Relaxed structures from a DFT study of an N vacancy near the interface of pseudomorphic Al0.25Ga0.75N on GaN(0001)

They can include metastable forms and reference structures, such as a clean host or a free molecule. Learned potentials proposed many of the starting structures, and made any amorphous part.

A periodic cell (Al40Ga280N319, charge +1), relaxed in HSE06:
639
Lattice="12.7344 11.0283 0 -12.7344 11.0283 0 0 0 25.7721" pbc="T T T"
N -0.001 1.841 0.717
N -4.778 4.594 0.713
N -1.591 4.594 0.716
N 1.589 4.594 0.721
N 4.776 4.594 0.716
N -6.369 7.353 0.668
N -3.186 7.355 0.712
N -0.001 7.352 0.672
N 3.183 7.355 0.716
N 6.367 7.353 0.668
N -11.142 10.108 0.712
N -7.963 10.109 0.712
N -4.775 10.109 0.712
N -1.595 10.108 0.713
N 1.593 10.108 0.713
N 4.773 10.108 0.713
N 7.961 10.108 0.712
N 11.14 10.108 0.713
N -9.552 12.867 0.672
N -6.369 12.869 0.713
N -3.185 12.866 0.668
N -0.001 12.868 0.712
N 3.183 12.866 0.668
N 6.366 12.869 0.712
N 9.55 12.867 0.669
N -4.778 15.623 0.713
N -1.591 15.622 0.712
N 1.589 15.622 0.712
N 4.776 15.622 0.712
N -3.184 18.383 0.712
N -0.001 18.38 0.667
N 3.182 18.382 0.712
Ga -3.189 3.67 1.332
Ga -0.006 3.674 1.333
Ga 3.187 3.668 1.319
Ga -4.784 6.437 1.332
Ga -1.592 6.438 1.33
Ga 1.586 6.442 1.318
Ga 4.783 6.439 1.33
Ga -9.552 9.188 1.345
Ga -6.368 9.184 1.333
Ga -3.186 9.192 1.345
Ga -0.002 9.189 1.332
Ga 3.183 9.195 1.345
Ga 6.367 9.186 1.332
Ga 9.55 9.19 1.346
Ga -11.139 11.945 1.33
Ga -7.962 11.947 1.332
Ga -4.77 11.95 1.333
Ga 7.961 11.95 1.333
Ga 11.134 11.948 1.332
Ga -1.598 11.951 1.333
Ga 1.595 11.952 1.333
Ga 4.769 11.951 1.333
Ga -6.364 14.703 1.345
Ga -3.183 14.699 1.333
Ga -0.001 14.705 1.347
Ga 3.182 14.699 1.333
Ga 6.365 14.704 1.346
Ga -4.779 17.465 1.332
Ga -1.587 17.464 1.333
Ga 1.586 17.463 1.333
Ga 4.778 17.464 1.333
Ga -0.001 20.211 1.333
N -3.182 3.675 3.294
N 0.002 3.678 3.315
N 3.181 3.676 3.306
N -4.779 6.435 3.292
N -1.592 6.435 3.292
N 1.589 6.433 3.306
N 4.777 6.435 3.292
N -9.552 9.19 3.3
N -6.369 9.189 3.292
N -3.185 9.191 3.3
N 0 9.185 3.294
N 3.182 9.188 3.302
N 6.367 9.189 3.292
N 9.55 9.192 3.3
N -11.142 11.948 3.292
N -4.776 11.949 3.292
N -1.595 11.947 3.292
N 1.593 11.947 3.292
N 4.772 11.947 3.292
N 7.961 11.949 3.292
N -7.964 11.951 3.294
N 11.142 11.951 3.294
N -6.371 14.705 3.302
N -3.186 14.702 3.293
N -0.001 14.704 3.3
N 3.183 14.702 3.292
N 6.367 14.704 3.301
N -4.778 17.463 3.292
N -1.591 17.462 3.292
N 1.589 17.462 3.292
N 4.776 17.462 3.292
N -0.001 20.217 3.292
Ga 1.593 4.597 3.844
Ga 0 1.827 3.924
Ga -4.778 4.597 3.927
Ga -1.602 4.603 3.924
Ga 4.782 4.603 3.924
Ga -6.371 7.353 3.931
Ga -3.19 7.354 3.926
Ga -0.011 7.357 3.927
Ga 3.193 7.356 3.924
Ga 6.372 7.355 3.929
Ga -11.145 10.104 3.926
Ga -7.96 10.108 3.927
Ga -4.779 10.111 3.928
Ga -1.594 10.111 3.927
Ga 1.59 10.112 3.927
Ga 4.777 10.111 3.927
Ga 7.958 10.111 3.928
Ga 11.143 10.108 3.927
Ga -9.553 12.856 3.927
Ga -6.367 12.865 3.927
Ga -3.184 12.866 3.931
Ga -0.001 12.866 3.928
Ga 3.182 12.867 3.931
Ga 6.366 12.865 3.928
Ga 9.548 12.866 3.93
Ga -4.773 15.625 3.927
Ga -1.593 15.624 3.928
Ga 1.592 15.623 3.928
Ga 4.773 15.624 3.928
Ga -3.183 18.38 3.928
Ga -0.001 18.379 3.931
Ga 3.182 18.378 3.928
N 0.013 1.856 5.883
N -4.768 4.596 5.885
N -1.571 4.599 5.883
N 4.752 4.599 5.883
N 0.007 7.331 5.884
N 3.175 7.33 5.883
N -6.369 7.355 5.887
N -3.182 7.35 5.884
N 6.363 7.351 5.886
N -11.144 10.114 5.884
N -7.965 10.118 5.885
N -4.778 10.11 5.885
N -1.589 10.101 5.885
N 1.59 10.104 5.884
N 4.771 10.101 5.885
N 7.958 10.11 5.885
N 11.146 10.117 5.885
N -9.567 12.885 5.884
N -6.373 12.869 5.884
N -3.186 12.864 5.887
N -0.001 12.863 5.885
N 3.183 12.864 5.887
N 6.367 12.864 5.885
N 9.554 12.869 5.886
N -4.784 15.624 5.885
N -1.596 15.623 5.885
N 1.591 15.623 5.885
N 4.776 15.623 5.885
N -3.185 18.382 5.885
N -0.001 18.382 5.887
N 3.182 18.381 5.885
Ga -3.186 3.674 6.525
Ga -0.012 3.67 6.532
Ga 3.19 3.673 6.53
Ga -4.779 6.435 6.523
Ga -1.6 6.437 6.528
Ga 1.591 6.442 6.53
Ga 4.78 6.437 6.527
Ga -9.553 9.189 6.523
Ga -6.37 9.193 6.522
Ga -3.187 9.191 6.523
Ga 0.002 9.193 6.525
Ga 3.18 9.192 6.524
Ga 6.368 9.191 6.523
Ga 9.551 9.192 6.522
Ga -11.144 11.94 6.528
Ga -7.957 11.949 6.525
Ga -4.777 11.947 6.522
Ga -1.592 11.945 6.522
Ga 1.59 11.948 6.522
Ga 4.774 11.946 6.522
Ga 7.957 11.947 6.523
Ga 11.138 11.949 6.525
Ga -6.368 14.701 6.524
Ga -3.186 14.704 6.522
Ga -0.002 14.704 6.522
Ga 3.183 14.704 6.522
Ga 6.367 14.703 6.522
Ga -4.774 17.463 6.523
Ga -1.593 17.461 6.522
Ga 1.591 17.46 6.522
Ga 4.773 17.461 6.522
Ga -0.001 20.217 6.523
N -3.18 3.678 8.475
N 0.009 3.682 8.469
N 3.172 3.683 8.466
N -4.776 6.434 8.476
N -1.594 6.433 8.476
N 1.591 6.421 8.466
N 4.774 6.434 8.476
N -9.552 9.191 8.479
N -6.37 9.193 8.476
N -3.185 9.19 8.479
N 0 9.185 8.475
N 3.181 9.185 8.477
N 6.366 9.19 8.476
N 9.551 9.192 8.479
N -11.144 11.947 8.476
N -4.779 11.948 8.476
N -1.593 11.945 8.476
N 1.59 11.944 8.476
N 4.775 11.945 8.476
N 7.96 11.948 8.476
N -7.964 11.952 8.475
N 11.145 11.952 8.475
N -6.374 14.706 8.477
N -3.187 14.704 8.476
N -0.002 14.703 8.479
N 3.183 14.704 8.476
N 6.368 14.704 8.478
N -4.777 17.462 8.476
N -1.593 17.461 8.477
N 1.591 17.461 8.477
N 4.774 17.461 8.477
N -0.001 20.22 8.477
Ga 0.001 1.831 9.119
Ga -4.777 4.597 9.116
Ga -1.599 4.601 9.119
Ga 1.592 4.596 9.133
Ga 4.777 4.601 9.118
Ga -6.37 7.353 9.113
Ga -3.19 7.353 9.118
Ga -0.008 7.353 9.116
Ga 3.189 7.352 9.118
Ga 6.371 7.355 9.116
Ga -11.145 10.105 9.118
Ga -7.96 10.109 9.116
Ga -4.779 10.111 9.116
Ga -1.593 10.11 9.116
Ga 1.589 10.111 9.118
Ga 4.777 10.11 9.116
Ga 7.958 10.111 9.116
Ga 11.143 10.109 9.117
Ga -9.554 12.861 9.116
Ga -6.368 12.865 9.118
Ga -3.185 12.866 9.113
Ga -0.001 12.865 9.116
Ga 3.182 12.866 9.113
Ga 6.366 12.865 9.116
Ga 9.549 12.866 9.115
Ga -4.774 15.625 9.116
Ga -1.594 15.624 9.115
Ga 1.592 15.623 9.115
Ga 4.773 15.624 9.115
Ga -3.183 18.38 9.116
Ga -0.001 18.379 9.113
Ga 3.182 18.378 9.116
N 0 1.839 11.069
N -4.773 4.596 11.07
N -1.592 4.596 11.068
N 1.593 4.596 11.075
N 4.769 4.596 11.068
N -3.184 7.349 11.071
N 0.001 7.35 11.063
N 3.18 7.347 11.068
N -6.368 7.353 11.066
N 6.365 7.351 11.066
N -11.146 10.113 11.072
N -7.959 10.113 11.07
N -4.779 10.111 11.071
N -1.59 10.109 11.07
N 1.588 10.109 11.071
N 4.776 10.109 11.07
N 7.955 10.111 11.071
N 11.144 10.113 11.071
N -9.553 12.87 11.063
N -6.37 12.864 11.071
N -3.185 12.866 11.065
N -0.001 12.863 11.071
N 3.182 12.865 11.065
N 6.366 12.863 11.071
N 9.551 12.867 11.065
N -4.776 15.625 11.07
N -1.596 15.625 11.071
N 1.593 15.625 11.071
N 4.773 15.625 11.071
N -3.185 18.378 11.071
N -0.001 18.381 11.066
N 3.182 18.379 11.071
Ga -3.186 3.674 11.713
Ga -0.003 3.675 11.707
Ga 3.184 3.673 11.718
Ga -4.78 6.434 11.712
Ga -1.592 6.435 11.713
Ga 1.588 6.436 11.718
Ga 4.777 6.435 11.713
Ga -9.552 9.19 11.701
Ga -6.369 9.188 11.712
Ga -3.185 9.191 11.701
Ga -0.001 9.189 11.712
Ga 3.182 9.191 11.701
Ga 6.366 9.188 11.712
Ga 9.55 9.19 11.7
Ga -11.142 11.948 11.713
Ga -7.962 11.948 11.713
Ga -4.774 11.948 11.712
Ga -1.595 11.948 11.711
Ga 1.593 11.949 11.711
Ga 4.772 11.948 11.711
Ga 7.959 11.948 11.712
Ga 11.139 11.948 11.713
Ga -6.368 14.704 11.701
Ga -3.185 14.702 11.711
Ga -0.001 14.704 11.699
Ga 3.182 14.702 11.711
Ga 6.366 14.704 11.7
Ga -4.778 17.463 11.712
Ga -1.591 17.462 11.711
Ga 1.589 17.462 11.711
Ga 4.776 17.462 11.711
Ga -0.001 20.216 11.712
N -0.001 3.677 13.649
N -9.552 9.191 13.647
N -3.185 9.19 13.647
N 3.182 9.189 13.646
N 9.55 9.191 13.647
N -6.37 14.705 13.646
N -0.001 14.704 13.646
N 6.367 14.704 13.646
N -3.184 3.642 13.67
N 3.182 3.642 13.672
N -4.806 6.451 13.671
N -1.562 6.45 13.67
N 1.56 6.45 13.672
N 4.803 6.45 13.67
N -6.369 9.156 13.671
N -0.001 9.154 13.67
N 6.366 9.155 13.671
N -11.114 11.966 13.67
N -7.991 11.966 13.67
N -4.747 11.965 13.671
N -1.623 11.964 13.67
N 1.621 11.964 13.67
N 4.744 11.964 13.67
N 7.989 11.965 13.671
N 11.112 11.966 13.67
N -3.186 14.67 13.67
N 3.183 14.669 13.67
N -4.807 17.479 13.671
N -1.563 17.479 13.67
N 1.56 17.479 13.67
N 4.804 17.479 13.67
N -0.001 20.184 13.671
Ga -0.001 1.839 14.292
Ga -4.779 4.594 14.29
Ga -1.592 4.595 14.292
Ga 1.589 4.594 14.294
Ga 4.777 4.595 14.292
Al -6.369 7.352 14.275
Ga -3.185 7.354 14.29
Al -0.002 7.353 14.278
Ga 3.183 7.355 14.292
Al 6.366 7.352 14.276
Ga -11.142 10.108 14.29
Ga -7.962 10.108 14.29
Ga -4.775 10.109 14.289
Ga -1.595 10.108 14.29
Ga 1.592 10.108 14.29
Ga 4.773 10.108 14.289
Ga 7.96 10.109 14.289
Ga 11.14 10.108 14.29
Al -9.552 12.866 14.278
Ga -6.368 12.868 14.29
Al -3.185 12.866 14.275
Ga -0.001 12.868 14.289
Al 3.182 12.866 14.275
Ga 6.366 12.868 14.289
Al 9.55 12.866 14.276
Ga -4.778 15.623 14.289
Ga -1.591 15.622 14.289
Ga 1.589 15.622 14.288
Ga 4.776 15.622 14.289
Ga -3.184 18.382 14.289
Al -0.001 18.38 14.275
Ga 3.182 18.382 14.289
N -0.001 1.874 16.246
N -4.806 4.578 16.245
N -1.562 4.578 16.246
N 1.56 4.578 16.247
N 4.804 4.578 16.246
N -6.368 7.352 16.169
N -3.184 7.387 16.245
N -0.001 7.352 16.171
N 3.182 7.387 16.246
N 6.365 7.352 16.17
N -11.114 10.093 16.245
N -7.991 10.093 16.245
N -4.746 10.092 16.245
N -1.623 10.091 16.245
N 1.621 10.091 16.245
N 4.744 10.091 16.245
N 7.988 10.092 16.245
N 11.111 10.092 16.245
N -9.552 12.867 16.171
N -6.369 12.902 16.245
N -3.185 12.866 16.169
N -0.001 12.901 16.244
N 3.182 12.866 16.169
N 6.366 12.901 16.245
N 9.55 12.867 16.17
N -4.807 15.606 16.245
N -1.563 15.606 16.244
N 1.56 15.606 16.244
N 4.805 15.606 16.244
N -3.185 18.416 16.245
N -0.001 18.381 16.169
N 3.182 18.416 16.244
Al -0.001 3.676 16.848
Ga -4.784 6.437 16.849
Al -9.552 9.19 16.845
Ga -6.368 9.182 16.849
Al -3.185 9.19 16.845
Al 3.182 9.191 16.846
Ga 6.366 9.182 16.849
Al 9.549 9.19 16.845
Ga -4.769 11.952 16.849
Ga -1.6 11.952 16.849
Ga 1.598 11.952 16.849
Ga 4.767 11.952 16.849
Ga 7.965 11.952 16.849
Al -6.368 14.704 16.846
Ga -3.185 14.696 16.849
Al -0.001 14.704 16.844
Ga 3.182 14.696 16.848
Al 6.366 14.704 16.845
Ga -4.784 17.466 16.849
Ga -1.586 17.466 16.849
Ga 1.583 17.466 16.848
Ga 4.781 17.466 16.849
Ga -0.001 20.21 16.849
Ga -3.185 3.668 16.85
Ga 3.183 3.668 16.852
Ga -1.586 6.438 16.851
Ga 1.583 6.438 16.852
Ga 4.782 6.438 16.851
Ga -0.001 9.182 16.85
Ga -11.136 11.951 16.851
Ga -7.967 11.951 16.85
Ga 11.134 11.951 16.85
N -0.001 3.676 18.74
N -9.552 9.191 18.738
N -3.185 9.19 18.738
N 3.182 9.19 18.739
N 9.55 9.191 18.738
N -6.369 14.705 18.739
N -0.001 14.704 18.737
N 6.366 14.704 18.737
N -3.184 3.639 18.807
N 3.182 3.639 18.809
N -4.809 6.452 18.807
N -1.56 6.452 18.808
N 1.558 6.452 18.809
N 4.806 6.452 18.808
N -6.369 9.153 18.806
N -0.001 9.153 18.807
N 6.366 9.153 18.807
N -11.111 11.967 18.808
N -7.993 11.967 18.807
N -4.744 11.966 18.806
N -1.626 11.966 18.806
N 1.623 11.966 18.806
N 4.742 11.966 18.806
N 7.991 11.966 18.806
N 11.109 11.966 18.807
N -3.185 14.667 18.806
N 3.182 14.667 18.806
N -4.809 17.48 18.806
N -1.561 17.48 18.806
N 1.558 17.48 18.806
N 4.807 17.48 18.806
N -0.001 20.181 18.806
Ga -0.001 1.846 19.412
Ga -4.784 4.591 19.41
Ga -1.587 4.591 19.412
Ga 1.584 4.591 19.412
Ga 4.781 4.591 19.412
Al -6.369 7.352 19.409
Ga -3.185 7.36 19.411
Al -0.001 7.353 19.411
Ga 3.183 7.36 19.412
Al 6.366 7.353 19.41
Ga -11.137 10.105 19.411
Ga -7.967 10.105 19.41
Ga -4.77 10.106 19.41
Ga -1.6 10.106 19.41
Ga 1.597 10.106 19.411
Ga 4.768 10.106 19.41
Ga 7.965 10.106 19.41
Ga 11.135 10.105 19.41
Al -9.552 12.866 19.411
Ga -6.368 12.874 19.411
Al -3.185 12.866 19.409
Ga -0.001 12.874 19.41
Al 3.182 12.866 19.409
Ga 6.366 12.874 19.41
Al 9.549 12.866 19.41
Ga -4.783 15.62 19.41
Ga -1.586 15.62 19.41
Ga 1.584 15.619 19.409
Ga 4.781 15.62 19.41
Ga -3.185 18.388 19.41
Al -0.001 18.38 19.409
Ga 3.182 18.388 19.41
N -6.368 7.352 21.299
N -0.001 7.352 21.302
N 6.366 7.352 21.301
N -9.552 12.867 21.302
N -3.185 12.866 21.3
N 3.182 12.866 21.299
N 9.55 12.867 21.301
N -0.001 18.381 21.299
N -0.001 1.876 21.372
N -4.809 4.577 21.37
N -1.56 4.577 21.372
N 1.558 4.577 21.373
N 4.806 4.577 21.372
N -3.185 7.389 21.37
N 3.182 7.389 21.372
N -11.111 10.091 21.37
N -7.993 10.091 21.37
N -4.744 10.091 21.369
N -1.625 10.091 21.37
N 1.623 10.091 21.37
N 4.742 10.091 21.37
N 7.99 10.091 21.369
N 11.109 10.091 21.37
N -6.369 12.904 21.37
N -0.001 12.904 21.369
N 6.366 12.904 21.369
N -4.809 15.605 21.369
N -1.561 15.605 21.369
N 1.558 15.605 21.368
N 4.807 15.605 21.369
N -3.185 18.418 21.369
N 3.182 18.418 21.369
Ga -3.186 3.667 21.971
Al -0.002 3.676 21.974
Ga 3.183 3.667 21.972
Ga -4.785 6.438 21.971
Ga -1.586 6.438 21.971
Ga 1.583 6.438 21.972
Ga 4.782 6.438 21.971
Al -9.552 9.19 21.972
Ga -6.368 9.181 21.971
Al -3.185 9.191 21.972
Ga -0.001 9.183 21.971
Al 3.183 9.191 21.973
Ga 6.366 9.182 21.971
Al 9.55 9.19 21.972
Ga -11.136 11.951 21.971
Ga -7.967 11.951 21.971
Ga -4.769 11.952 21.971
Ga -1.6 11.952 21.971
Ga 1.598 11.952 21.971
Ga 4.767 11.952 21.971
Ga 7.965 11.952 21.971
Ga 11.133 11.951 21.971
Al -6.368 14.704 21.973
Ga -3.184 14.696 21.971
Al -0.001 14.705 21.972
Ga 3.182 14.696 21.971
Al 6.365 14.704 21.972
Ga -4.783 17.466 21.971
Ga -1.585 17.466 21.971
Ga 1.583 17.465 21.97
Ga 4.781 17.466 21.971
Ga -0.001 20.209 21.971
N -3.185 3.637 23.931
N 3.182 3.637 23.935
N -0.001 3.677 23.872
N -4.811 6.453 23.93
N -1.559 6.453 23.932
N 1.556 6.453 23.935
N 4.809 6.453 23.932
N -9.552 9.19 23.867
N -6.368 9.151 23.929
N -3.185 9.191 23.867
N -0.001 9.151 23.931
N 3.182 9.19 23.869
N 6.366 9.151 23.93
N 9.55 9.191 23.867
N -11.11 11.967 23.932
N -7.995 11.967 23.931
N -4.742 11.967 23.93
N -1.627 11.967 23.929
N 1.625 11.967 23.93
N 4.74 11.967 23.929
N 7.992 11.967 23.93
N 11.107 11.967 23.931
N -6.368 14.705 23.869
N -3.185 14.665 23.929
N -0.001 14.704 23.866
N 3.182 14.665 23.929
N 6.366 14.704 23.867
N -4.811 17.481 23.93
N -1.559 17.481 23.929
N 1.556 17.481 23.929
N 4.808 17.481 23.929
N -0.001 20.179 23.93
Ga -0.002 1.841 24.527
Ga -4.782 4.593 24.529
Ga -1.591 4.593 24.527
Ga 1.586 4.593 24.526
Ga 4.781 4.593 24.527
Al -6.369 7.352 24.538
Ga -3.187 7.358 24.528
Al -0.003 7.354 24.538
Ga 3.184 7.359 24.527
Al 6.368 7.353 24.538
Ga -11.139 10.104 24.528
Ga -7.964 10.106 24.529
Ga -4.773 10.107 24.529
Ga -1.598 10.108 24.529
Ga 1.595 10.108 24.529
Ga 4.771 10.108 24.529
Ga 7.963 10.107 24.529
Ga 11.137 10.106 24.529
Al -9.551 12.865 24.538
Ga -6.367 12.871 24.529
Al -3.184 12.867 24.538
Ga -0.001 12.872 24.529
Al 3.182 12.867 24.538
Ga 6.366 12.872 24.529
Al 9.549 12.866 24.538
Ga -4.779 15.621 24.529
Ga -1.588 15.621 24.529
Ga 1.586 15.621 24.529
Ga 4.778 15.621 24.529
Ga -3.184 18.385 24.529
Al -0.001 18.379 24.538
Ga 3.182 18.384 24.529
